Relaxed crystal structures

MnS (P63mc), relaxed in r2SCAN:
{"group": "P6_3mc", "cell": {"a": 3.92, "c": 6.428}, "sites": [["Mn", "2b", "1/3", "2/3", 0], ["S", "2b", "1/3", "2/3", 0.3743]]}

MnS (P63/mmc), relaxed in r2SCAN:
{"group": "P6_3/mmc", "cell": {"a": 3.609, "c": 6.034}, "sites": [["Mn", "2a", 0, 0, 0], ["S", "2c", "1/3", "2/3", 0.25]]}

Mn2SeS (P-6m2), relaxed in r2SCAN:
{"group": "P-6m2", "cell": {"a": 3.709, "c": 6.166}, "sites": [["Mn", "2g", 0, 0, 0.24], ["S", "1c", "1/3", "2/3", 0], ["Se", "1f", "2/3", "1/3", 0.5]]}

CdMn2SnS4 (Cmmm), relaxed in r2SCAN:
{"group": "Cmmm", "cell": {"a": 7.666, "b": 10.883, "c": 3.852}, "sites": [["Sn", "2a", 0, 0, 0], ["Cd", "2b", 0.5, 0, 0], ["Mn", "4f", 0.25, 0.25, 0.5], ["S", "4h", 0.2604, 0, 0.5], ["S", "4i", 0, 0.254, 0]]}

Mn3Se2S (Cmcm), relaxed in r2SCAN:
{"group": "Cmcm", "cell": {"a": 11.257, "b": 6.49, "c": 6.19}, "sites": [["Mn", "4a", 0, 0, 0], ["Mn", "8e", 0.3442, 0, 0], ["S", "4c", 0, 0.3342, 0.25], ["Se", "8g", 0.3327, 0.3342, 0.25]]}

MgMn2S3 (P63/mcm), relaxed in r2SCAN:
{"group": "P6_3/mcm", "cell": {"a": 6.288, "c": 6.09}, "sites": [["Mg", "2b", 0, 0, 0], ["Mn", "4d", "1/3", "2/3", 0], ["S", "6g", 0.3349, 0, 0.25]]}

NiMn2S3 (P63/mcm), relaxed in r2SCAN:
{"group": "P6_3/mcm", "cell": {"a": 6.163, "c": 5.921}, "sites": [["Ni", "2b", 0, 0, 0], ["Mn", "4d", "1/3", "2/3", 0], ["S", "6g", 0.3198, 0, 0.25]]}

Ni2MnS3 (P63/mcm), relaxed in r2SCAN:
{"group": "P6_3/mcm", "cell": {"a": 6.044, "c": 5.688}, "sites": [["Mn", "2b", 0, 0, 0], ["Ni", "4d", "1/3", "2/3", 0], ["S", "6g", 0.3447, 0, 0.25]]}
